Relaxed crystal structures

CsPd2P4 (I4/mmm), relaxed in r2SCAN:
{"group": "I4/mmm", "cell": {"a": 6.741, "c": 6.342}, "sites": [["Cs", "2a", 0, 0, 0], ["Pd", "4d", 0, 0.5, 0.25], ["P", "8j", 0.2685, 0.5, 0]]}

BaNi2P4 (I4/mmm), relaxed in r2SCAN:
{"group": "I4/mmm", "cell": {"a": 6.538, "c": 5.744}, "sites": [["Ba", "2a", 0, 0, 0], ["Ni", "4d", 0, 0.5, 0.25], ["P", "8j", 0.257, 0.5, 0]]}

KNi2P4 (I4/mmm), relaxed in r2SCAN:
{"group": "I4/mmm", "cell": {"a": 6.56, "c": 5.535}, "sites": [["K", "2a", 0, 0, 0], ["Ni", "4d", 0, 0.5, 0.25], ["P", "8j", 0.2602, 0.5, 0]]}

BaCo2P4 (I4/mmm), relaxed in r2SCAN:
{"group": "I4/mmm", "cell": {"a": 6.584, "c": 5.563}, "sites": [["Ba", "2a", 0, 0, 0], ["Co", "4d", 0, 0.5, 0.25], ["P", "8j", 0.2536, 0.5, 0]]}

KNi2P4 (I4/mmm), relaxed in PBEsol:
{"group": "I4/mmm", "cell": {"a": 6.547, "c": 5.478}, "sites": [["K", "2a", 0, 0, 0], ["Ni", "4d", 0, 0.5, 0.25], ["P", "8j", 0.2602, 0.5, 0]]}

BaRh2P4 (I4/mmm), relaxed in r2SCAN:
{"group": "I4/mmm", "cell": {"a": 6.795, "c": 5.74}, "sites": [["Ba", "2a", 0, 0, 0], ["Rh", "4d", 0, 0.5, 0.25], ["P", "8j", 0.2667, 0.5, 0]]}

BaIr2P4 (I4/mmm), relaxed in r2SCAN:
{"group": "I4/mmm", "cell": {"a": 6.838, "c": 5.679}, "sites": [["Ba", "2a", 0, 0, 0], ["Ir", "4d", 0, 0.5, 0.25], ["P", "8j", 0.2667, 0.5, 0]]}

RaRh2P4 (I4/mmm), relaxed in r2SCAN:
{"group": "I4/mmm", "cell": {"a": 6.794, "c": 5.874}, "sites": [["Ra", "2a", 0, 0, 0], ["Rh", "4d", 0, 0.5, 0.25], ["P", "8j", 0.2647, 0.5, 0]]}

BaRh2P4 (Fddd), relaxed in r2SCAN:
{"group": "Fddd", "origin": 2, "cell": {"a": 5.386, "b": 9.889, "c": 19.735}, "sites": [["Ba", "8a", 0.125, 0.125, 0.125], ["Rh", "16g", 0.125, 0.125, 0.5046], ["P", "32h", 0.0625, 0.3188, 0.5696]]}

LaCo2P4 (I4/mmm), relaxed in PBEsol:
{"group": "I4/mmm", "cell": {"a": 6.515, "c": 5.257}, "sites": [["La", "2a", 0, 0, 0], ["Co", "4d", 0, 0.5, 0.25], ["P", "8j", 0.2591, 0.5, 0]]}

Th2PaP4 (I-42d), relaxed in r2SCAN:
{"group": "I-42d", "cell": {"a": 8.545, "c": 8.579}, "sites": [["Pa", "4a", 0, 0, 0], ["Th", "8d", 0.3799, 0.25, 0.125], ["P", "16e", 0.0762, 0.3232, 0.9593]]}

BaPa2P4 (I-42d), relaxed in PBEsol:
{"group": "I-42d", "cell": {"a": 8.476, "c": 8.558}, "sites": [["Ba", "4a", 0, 0, 0], ["Pa", "8d", 0.362, 0.25, 0.125], ["P", "16e", 0.0865, 0.3479, 0.9293]]}

RbNi2P4 (I4/mmm), relaxed in PBEsol:
{"group": "I4/mmm", "cell": {"a": 6.509, "c": 5.678}, "sites": [["Rb", "2a", 0, 0, 0], ["Ni", "4d", 0, 0.5, 0.25], ["P", "8j", 0.2571, 0.5, 0]]}

BaNi2P4 (P6222), relaxed in r2SCAN:
{"group": "P6_222", "cell": {"a": 5.462, "c": 14.232}, "sites": [["Ba", "3c", 0.5, 0, 0], ["Ni", "3b", 0, 0, 0.5], ["Ni", "3d", 0.5, 0, 0.5], ["P", "12k", 0.2485, 0.8709, 0.2568]]}

BaNi2P4 (Cccm), relaxed in r2SCAN:
{"group": "Cccm", "cell": {"a": 5.35, "b": 9.777, "c": 18.707}, "sites": [["Ba", "4a", 0, 0, 0.25], ["Ba", "4e", 0.25, 0.25, 0], ["Ni", "8j", 0, 0.5, 0.1273], ["Ni", "8k", 0.25, 0.25, 0.6205], ["P", "16m", 0.0602, 0.3083, 0.1915], ["P", "16m", 0.3181, 0.5586, 0.06]]}

BaNi2P4 (Cccm), relaxed in PBEsol:
{"group": "Cccm", "cell": {"a": 5.303, "b": 9.672, "c": 18.635}, "sites": [["Ba", "4a", 0, 0, 0.25], ["Ba", "4e", 0.25, 0.25, 0], ["Ni", "8j", 0, 0.5, 0.1278], ["Ni", "8k", 0.25, 0.25, 0.6205], ["P", "16m", 0.0607, 0.3081, 0.1917], ["P", "16m", 0.3177, 0.5586, 0.0599]]}

BaNi2P4 (Fddd), relaxed in r2SCAN:
{"group": "Fddd", "origin": 2, "cell": {"a": 5.278, "b": 9.801, "c": 18.818}, "sites": [["Ba", "8a", 0.125, 0.125, 0.125], ["Ni", "16g", 0.125, 0.125, 0.5053], ["P", "32h", 0.0658, 0.3179, 0.5669]]}
